Relaxed structures from a DFT study of these cases:
- H2 adsorbed on bare Rh(111)
- the reaction H2 → H* + H* on bare Rh(111)

They can include metastable forms and reference structures, such as a clean host or a free molecule. Learned potentials proposed many of the starting structures, and made any amorphous part.

A slab (H2Rh64, net moment 0.7 μB), relaxed in r2SCAN+rVV10 with the first 32 atoms held:
66
Lattice="10.7142 0 0 -5.3571 9.2788 0 0 0 22.5" pbc="T T F"
Rh 0 1.546 6
Rh 2.679 1.546 6
Rh 5.357 1.546 6
Rh 8.036 1.546 6
Rh -1.339 3.866 6
Rh 1.339 3.866 6
Rh 4.018 3.866 6
Rh 6.696 3.866 6
Rh -2.679 6.186 6
Rh 0 6.186 6
Rh 2.679 6.186 6
Rh 5.357 6.186 6
Rh -4.018 8.506 6
Rh -1.339 8.506 6
Rh 1.339 8.506 6
Rh 4.018 8.506 6
Rh 1.339 0.773 8.187
Rh 4.018 0.773 8.187
Rh 6.696 0.773 8.187
Rh 9.375 0.773 8.187
Rh 0 3.093 8.187
Rh 2.679 3.093 8.187
Rh 5.357 3.093 8.187
Rh 8.036 3.093 8.187
Rh -1.339 5.413 8.187
Rh 1.339 5.413 8.187
Rh 4.018 5.413 8.187
Rh 6.696 5.413 8.187
Rh -2.679 7.732 8.187
Rh 0 7.732 8.187
Rh 2.679 7.732 8.187
Rh 5.357 7.732 8.187
Rh 0 0.001 10.337
Rh -1.338 2.328 10.344
Rh 1.337 2.328 10.342
Rh 4.018 2.32 10.339
Rh 6.696 2.32 10.339
Rh -2.675 4.642 10.339
Rh 2.675 4.642 10.339
Rh 5.357 4.639 10.339
Rh -4.011 6.958 10.342
Rh 4.012 6.958 10.342
Rh -2.674 9.274 10.342
Rh 0 9.274 10.339
Rh 2.673 9.275 10.343
Rh 0 4.65 10.354
Rh -1.33 6.953 10.355
Rh 1.334 6.955 10.35
Rh -0.001 1.543 12.498
Rh 2.678 1.548 12.498
Rh 8.033 1.546 12.497
Rh 5.356 1.551 12.498
Rh -1.348 3.85 12.499
Rh 1.348 3.851 12.497
Rh 4.019 3.866 12.498
Rh 6.693 3.865 12.498
Rh -2.699 6.187 12.496
Rh 2.696 6.186 12.495
Rh 5.356 6.185 12.498
Rh -4.023 8.508 12.497
Rh -1.353 8.524 12.496
Rh 1.35 8.522 12.499
Rh 4.022 8.508 12.498
Rh -0.004 6.188 12.654
H -0.169 5.801 14.233
H 0.239 6.69 14.189

A slab (H2Rh64, net moment 0.7 μB), relaxed in r2SCAN+rVV10 with the first 32 atoms held:
66
Lattice="10.7142 0 0 -5.3571 9.2788 0 0 0 22.5" pbc="T T F"
Rh 0 1.546 6
Rh 2.679 1.546 6
Rh 5.357 1.546 6
Rh 8.036 1.546 6
Rh -1.339 3.866 6
Rh 1.339 3.866 6
Rh 4.018 3.866 6
Rh 6.696 3.866 6
Rh -2.679 6.186 6
Rh 0 6.186 6
Rh 2.679 6.186 6
Rh 5.357 6.186 6
Rh -4.018 8.506 6
Rh -1.339 8.506 6
Rh 1.339 8.506 6
Rh 4.018 8.506 6
Rh 1.339 0.773 8.187
Rh 4.018 0.773 8.187
Rh 6.696 0.773 8.187
Rh 9.375 0.773 8.187
Rh 0 3.093 8.187
Rh 2.679 3.093 8.187
Rh 5.357 3.093 8.187
Rh 8.036 3.093 8.187
Rh -1.339 5.413 8.187
Rh 1.339 5.413 8.187
Rh 4.018 5.413 8.187
Rh 6.696 5.413 8.187
Rh -2.679 7.732 8.187
Rh 0 7.732 8.187
Rh 2.679 7.732 8.187
Rh 5.357 7.732 8.187
Rh 2.674 0.003 10.339
Rh 5.357 0 10.339
Rh 8.04 0.003 10.339
Rh 4.011 2.318 10.341
Rh 6.703 2.319 10.341
Rh -2.673 4.635 10.343
Rh 0 4.635 10.338
Rh 2.673 4.635 10.343
Rh 5.357 4.64 10.337
Rh -4.02 6.967 10.342
Rh -1.339 6.96 10.339
Rh 1.338 6.96 10.339
Rh 4.02 6.967 10.343
Rh 0 0.009 10.352
Rh -1.33 2.314 10.354
Rh 1.331 2.314 10.353
Rh 2.696 1.547 12.494
Rh 5.357 1.547 12.498
Rh 8.017 1.548 12.494
Rh -1.352 3.885 12.497
Rh 1.351 3.884 12.498
Rh 4.022 3.869 12.498
Rh 6.692 3.869 12.498
Rh -2.679 6.188 12.497
Rh 0 6.191 12.499
Rh 2.678 6.188 12.497
Rh 5.357 6.182 12.498
Rh -4.009 8.492 12.497
Rh -1.337 8.505 12.498
Rh 1.337 8.506 12.498
Rh 4.009 8.492 12.498
Rh -0.001 1.552 12.654
H -0.039 1.083 14.219
H 0.044 2.058 14.206

A slab (H2Rh64, net moment 0.7 μB), relaxed in r2SCAN+rVV10 with the first 32 atoms held:
66
Lattice="10.7142 0 0 -5.3571 9.2788 0 0 0 22.5" pbc="T T F"
Rh 0 1.546 6
Rh 2.679 1.546 6
Rh 5.357 1.546 6
Rh 8.036 1.546 6
Rh -1.339 3.866 6
Rh 1.339 3.866 6
Rh 4.018 3.866 6
Rh 6.696 3.866 6
Rh -2.679 6.186 6
Rh 0 6.186 6
Rh 2.679 6.186 6
Rh 5.357 6.186 6
Rh -4.018 8.506 6
Rh -1.339 8.506 6
Rh 1.339 8.506 6
Rh 4.018 8.506 6
Rh 1.339 0.773 8.187
Rh 4.018 0.773 8.187
Rh 6.696 0.773 8.187
Rh 9.375 0.773 8.187
Rh 0 3.093 8.187
Rh 2.679 3.093 8.187
Rh 5.357 3.093 8.187
Rh 8.036 3.093 8.187
Rh -1.339 5.413 8.187
Rh 1.339 5.413 8.187
Rh 4.018 5.413 8.187
Rh 6.696 5.413 8.187
Rh -2.679 7.732 8.187
Rh 0 7.732 8.187
Rh 2.679 7.732 8.187
Rh 5.357 7.732 8.187
Rh -1.339 2.32 10.337
Rh 1.345 2.315 10.343
Rh 4.018 2.315 10.339
Rh 6.692 2.315 10.342
Rh -2.676 4.646 10.341
Rh -0.001 4.647 10.343
Rh 2.68 4.64 10.339
Rh 5.357 4.639 10.339
Rh -4.014 6.961 10.339
Rh 1.335 6.961 10.339
Rh 4.018 6.959 10.339
Rh -5.35 9.277 10.341
Rh 2.672 9.277 10.342
Rh -1.34 6.968 10.352
Rh -2.67 9.274 10.353
Rh -0.009 9.273 10.355
Rh -0.004 1.549 12.498
Rh 8.041 1.549 12.498
Rh 2.669 1.563 12.499
Rh 5.369 1.564 12.496
Rh -1.339 3.862 12.498
Rh 1.341 3.868 12.497
Rh 4.019 3.87 12.499
Rh 6.697 3.868 12.497
Rh -2.687 6.172 12.495
Rh 0.009 6.169 12.498
Rh 2.683 6.185 12.499
Rh 5.356 6.185 12.498
Rh -4.034 8.505 12.495
Rh 1.36 8.507 12.495
Rh 4.019 8.505 12.498
Rh -1.335 8.509 12.653
H -1.121 8.065 14.212
H -1.549 8.94 14.216

A slab (H2Rh64, net moment 0.7 μB), relaxed in r2SCAN+rVV10 with the first 32 atoms held:
66
Lattice="10.7142 0 0 -5.3571 9.2788 0 0 0 22.5" pbc="T T F"
Rh 0 1.546 6
Rh 2.679 1.546 6
Rh 5.357 1.546 6
Rh 8.036 1.546 6
Rh -1.339 3.866 6
Rh 1.339 3.866 6
Rh 4.018 3.866 6
Rh 6.696 3.866 6
Rh -2.679 6.186 6
Rh 0 6.186 6
Rh 2.679 6.186 6
Rh 5.357 6.186 6
Rh -4.018 8.506 6
Rh -1.339 8.506 6
Rh 1.339 8.506 6
Rh 4.018 8.506 6
Rh 1.339 0.773 8.187
Rh 4.018 0.773 8.187
Rh 6.696 0.773 8.187
Rh 9.375 0.773 8.187
Rh 0 3.093 8.187
Rh 2.679 3.093 8.187
Rh 5.357 3.093 8.187
Rh 8.036 3.093 8.187
Rh -1.339 5.413 8.187
Rh 1.339 5.413 8.187
Rh 4.018 5.413 8.187
Rh 6.696 5.413 8.187
Rh -2.679 7.732 8.187
Rh 0 7.732 8.187
Rh 2.679 7.732 8.187
Rh 5.357 7.732 8.187
Rh 0.001 0.007 10.343
Rh 2.676 0.006 10.341
Rh 5.358 0 10.339
Rh 8.034 0.001 10.339
Rh -1.335 2.322 10.339
Rh 4.014 2.322 10.339
Rh 6.696 2.319 10.339
Rh -2.672 4.638 10.342
Rh 5.35 4.638 10.342
Rh -4.019 6.959 10.337
Rh -1.335 6.954 10.342
Rh 1.339 6.955 10.339
Rh 4.012 6.954 10.343
Rh 1.34 2.329 10.352
Rh 0.01 4.634 10.355
Rh 2.671 4.635 10.352
Rh -0.01 1.529 12.498
Rh 2.687 1.532 12.495
Rh 5.358 1.545 12.498
Rh 8.031 1.545 12.499
Rh -1.361 3.868 12.495
Rh 4.034 3.865 12.496
Rh 6.694 3.866 12.498
Rh -2.684 6.189 12.498
Rh -0.012 6.202 12.495
Rh 2.688 6.202 12.499
Rh 5.36 6.188 12.498
Rh -4.018 8.5 12.498
Rh -1.34 8.507 12.498
Rh 1.338 8.509 12.499
Rh 4.016 8.506 12.497
Rh 1.334 3.868 12.654
H 1.066 3.452 14.212
H 1.612 4.259 14.217

A slab (H2Rh64, net moment 0.2 μB), relaxed in r2SCAN+rVV10 with the first 32 atoms held:
66
Lattice="10.7142 0 0 -5.3571 9.2788 0 0 0 22.5" pbc="T T F"
Rh 0 1.546 6
Rh 2.679 1.546 6
Rh 5.357 1.546 6
Rh 8.036 1.546 6
Rh -1.339 3.866 6
Rh 1.339 3.866 6
Rh 4.018 3.866 6
Rh 6.696 3.866 6
Rh -2.679 6.186 6
Rh 0 6.186 6
Rh 2.679 6.186 6
Rh 5.357 6.186 6
Rh -4.018 8.506 6
Rh -1.339 8.506 6
Rh 1.339 8.506 6
Rh 4.018 8.506 6
Rh 1.339 0.773 8.187
Rh 4.018 0.773 8.187
Rh 6.696 0.773 8.187
Rh 9.375 0.773 8.187
Rh 0 3.093 8.187
Rh 2.679 3.093 8.187
Rh 5.357 3.093 8.187
Rh 8.036 3.093 8.187
Rh -1.339 5.413 8.187
Rh 1.339 5.413 8.187
Rh 4.018 5.413 8.187
Rh 6.696 5.413 8.187
Rh -2.679 7.732 8.187
Rh 0 7.732 8.187
Rh 2.679 7.732 8.187
Rh 5.357 7.732 8.187
Rh 0.003 0.003 10.339
Rh 2.679 0 10.34
Rh -1.337 2.318 10.334
Rh 1.338 2.328 10.348
Rh 4.016 2.322 10.34
Rh 6.696 2.319 10.338
Rh -2.679 4.642 10.334
Rh 2.673 4.642 10.348
Rh 5.353 4.64 10.34
Rh -4.013 6.96 10.339
Rh -1.332 6.954 10.348
Rh 1.34 6.953 10.348
Rh 4.023 6.962 10.327
Rh 0.001 9.276 10.34
Rh 2.678 9.275 10.34
Rh -0.003 4.638 10.351
Rh -0.001 1.532 12.494
Rh 2.68 1.545 12.5
Rh 5.353 1.544 12.497
Rh 8.028 1.538 12.497
Rh -1.406 3.828 12.521
Rh 4.023 3.856 12.501
Rh 6.685 3.864 12.497
Rh -2.691 6.192 12.494
Rh 2.73 6.216 12.516
Rh 5.361 6.186 12.494
Rh -4.017 8.506 12.498
Rh -1.34 8.508 12.5
Rh 1.333 8.515 12.501
Rh 4.02 8.509 12.493
Rh 1.35 3.844 12.574
Rh -0.014 6.207 12.574
H -0.171 4.531 13.485
H 1.488 5.492 13.5

A slab (H2Rh64, net moment 0.7 μB), relaxed in r2SCAN+rVV10 with the first 32 atoms held:
66
Lattice="10.7142 0 0 -5.3571 9.2788 0 0 0 22.5" pbc="T T F"
Rh 0 1.546 6
Rh 2.679 1.546 6
Rh 5.357 1.546 6
Rh 8.036 1.546 6
Rh -1.339 3.866 6
Rh 1.339 3.866 6
Rh 4.018 3.866 6
Rh 6.696 3.866 6
Rh -2.679 6.186 6
Rh 0 6.186 6
Rh 2.679 6.186 6
Rh 5.357 6.186 6
Rh -4.018 8.506 6
Rh -1.339 8.506 6
Rh 1.339 8.506 6
Rh 4.018 8.506 6
Rh 1.339 0.773 8.187
Rh 4.018 0.773 8.187
Rh 6.696 0.773 8.187
Rh 9.375 0.773 8.187
Rh 0 3.093 8.187
Rh 2.679 3.093 8.187
Rh 5.357 3.093 8.187
Rh 8.036 3.093 8.187
Rh -1.339 5.413 8.187
Rh 1.339 5.413 8.187
Rh 4.018 5.413 8.187
Rh 6.696 5.413 8.187
Rh -2.679 7.732 8.187
Rh 0 7.732 8.187
Rh 2.679 7.732 8.187
Rh 5.357 7.732 8.187
Rh 0 0 10.337
Rh -1.337 2.326 10.341
Rh 1.338 2.327 10.343
Rh 4.019 2.32 10.339
Rh 6.696 2.32 10.339
Rh -2.674 4.642 10.339
Rh 2.675 4.642 10.339
Rh 5.357 4.639 10.339
Rh -4.011 6.958 10.342
Rh 4.012 6.957 10.342
Rh -2.673 9.274 10.343
Rh 0 9.274 10.339
Rh 2.674 9.274 10.342
Rh 0 4.648 10.352
Rh -1.331 6.954 10.353
Rh 1.33 6.953 10.355
Rh 0 1.542 12.498
Rh 2.68 1.548 12.497
Rh 8.036 1.548 12.498
Rh 5.358 1.55 12.499
Rh 1.349 3.849 12.498
Rh -1.348 3.852 12.495
Rh 4.022 3.865 12.499
Rh 6.695 3.865 12.498
Rh -2.695 6.185 12.495
Rh 2.7 6.188 12.495
Rh 5.359 6.185 12.498
Rh -4.022 8.508 12.498
Rh -1.35 8.522 12.498
Rh 1.351 8.523 12.495
Rh 4.023 8.508 12.498
Rh 0.004 6.188 12.652
H 0.241 5.765 14.215
H -0.234 6.612 14.215

A slab (H2Rh64, net moment 0.2 μB), relaxed in r2SCAN+rVV10 with the first 32 atoms held:
66
Lattice="10.7142 0 0 -5.3571 9.2788 0 0 0 22.5" pbc="T T F"
Rh 0 1.546 6
Rh 2.679 1.546 6
Rh 5.357 1.546 6
Rh 8.036 1.546 6
Rh -1.339 3.866 6
Rh 1.339 3.866 6
Rh 4.018 3.866 6
Rh 6.696 3.866 6
Rh -2.679 6.186 6
Rh 0 6.186 6
Rh 2.679 6.186 6
Rh 5.357 6.186 6
Rh -4.018 8.506 6
Rh -1.339 8.506 6
Rh 1.339 8.506 6
Rh 4.018 8.506 6
Rh 1.339 0.773 8.187
Rh 4.018 0.773 8.187
Rh 6.696 0.773 8.187
Rh 9.375 0.773 8.187
Rh 0 3.093 8.187
Rh 2.679 3.093 8.187
Rh 5.357 3.093 8.187
Rh 8.036 3.093 8.187
Rh -1.339 5.413 8.187
Rh 1.339 5.413 8.187
Rh 4.018 5.413 8.187
Rh 6.696 5.413 8.187
Rh -2.679 7.732 8.187
Rh 0 7.732 8.187
Rh 2.679 7.732 8.187
Rh 5.357 7.732 8.187
Rh 2.681 0.002 10.341
Rh 5.359 0.004 10.348
Rh 8.033 0.003 10.347
Rh 10.713 0 10.339
Rh 1.341 2.32 10.339
Rh 4.023 2.32 10.348
Rh 9.371 2.318 10.34
Rh 0 4.639 10.338
Rh 2.68 4.638 10.338
Rh 5.358 4.636 10.347
Rh 8.033 4.637 10.34
Rh -1.339 6.961 10.34
Rh 1.339 6.961 10.338
Rh 4.018 6.96 10.341
Rh 6.695 6.958 10.339
Rh 6.695 2.319 10.351
Rh 0.003 1.546 12.497
Rh 2.664 1.539 12.501
Rh 8.074 1.552 12.526
Rh -1.339 3.866 12.495
Rh 1.336 3.865 12.496
Rh 3.989 3.885 12.52
Rh 6.721 3.897 12.527
Rh -2.678 6.189 12.497
Rh -0.003 6.183 12.496
Rh 2.679 6.187 12.495
Rh 5.358 6.201 12.502
Rh -4.018 8.505 12.498
Rh -1.353 8.497 12.501
Rh 1.341 8.471 12.521
Rh 4.031 8.499 12.501
Rh 5.333 1.533 12.554
H 6.703 0.745 13.49
H 5.342 3.109 13.49
